Relaxed structures from a DFT study of the gas-phase silylation MoO2Br2 + SiH2Cl2 → MoO2(SiHCl2)Br + HBr

They can include metastable forms and fragments. Learned potentials proposed many of the starting structures.

A free molecule (1 Br, 2 Cl, 1 H, 1 Mo, 2 O and 1 Si atoms, singlet), relaxed in ωB97X-D3(BJ):
8
pbc="F F F"
Mo 0.95 0.802 -0.454
Br 1.546 -0.201 -2.534
Cl -0.131 -2.453 0.844
Si -0.883 -0.565 0.64
H -1.366 -0.093 1.951
Cl -2.441 -0.584 -0.682
O 2.102 0.795 0.747
O 0.224 2.299 -0.512
